Relaxed point defects in Y6Zr21C26 (Fm-3m)

Each is one defect in a periodic cell, named by the atoms that it adds and removes. Nearby atoms may have rearranged, and its site needn't be the most stable one. Unless it was free, the lattice is the bulk crystal's, which may come from another functional.

One interstitial H atom (C26HY6Zr21), relaxed in r2SCAN with the lattice free:
54
Lattice="7.1684 0 -7.1684 -7.1684 -7.1684 0 0 7.1684 -7.1684" pbc="T T T"
C 2.396 4.779 -11.95
C -2.438 0 -11.896
Y 0.006 0 -11.87
C 0.006 2.444 -11.896
Zr 2.408 2.402 -11.939
Zr 4.773 4.767 -11.939
C -2.383 -2.389 -9.561
Zr 0.006 -2.382 -9.553
C -4.718 0 -9.616
Zr -2.375 0 -9.553
Zr 2.388 0 -9.553
C -2.383 2.39 -9.561
Zr 0.006 2.382 -9.553
C 2.396 2.39 -9.561
Zr 4.773 2.402 -9.573
C 0.006 4.724 -9.616
Zr 2.408 4.767 -9.573
C 0.006 0 -9.502
C -2.438 -4.724 -7.172
Y 0.006 -4.698 -7.172
C -4.718 -2.444 -7.172
Zr -2.375 -2.382 -7.172
Zr 2.388 -2.382 -7.172
C 0.006 -2.33 -7.172
H -7.162 0 -7.172
Y -4.692 0 -7.172
C -2.324 0 -7.172
Zr 0.006 0 -7.172
C 2.337 0 -7.172
Y 4.705 0 -7.172
C 0.006 2.331 -7.172
C -4.718 2.444 -7.172
Zr -2.375 2.382 -7.172
Zr 2.388 2.382 -7.172
C -2.438 4.724 -7.172
Y 0.006 4.699 -7.172
C -4.772 -4.779 -4.782
Zr -2.395 -4.767 -4.77
Zr -4.761 -2.401 -4.77
C -2.383 -2.389 -4.782
Zr 0.006 -2.382 -4.79
Zr -2.375 0 -4.79
C 0.006 0 -4.841
Zr 2.388 0 -4.79
C -2.383 2.39 -4.782
Zr 0.006 2.382 -4.79
C -7.162 -2.444 -4.727
C -4.718 0 -4.727
Y 0.006 0 -2.473
Zr -4.761 -4.767 -2.405
C -7.162 -4.724 -2.447
C -4.772 -2.389 -2.393
Zr -2.395 -2.401 -2.405
C -2.438 0 -2.447
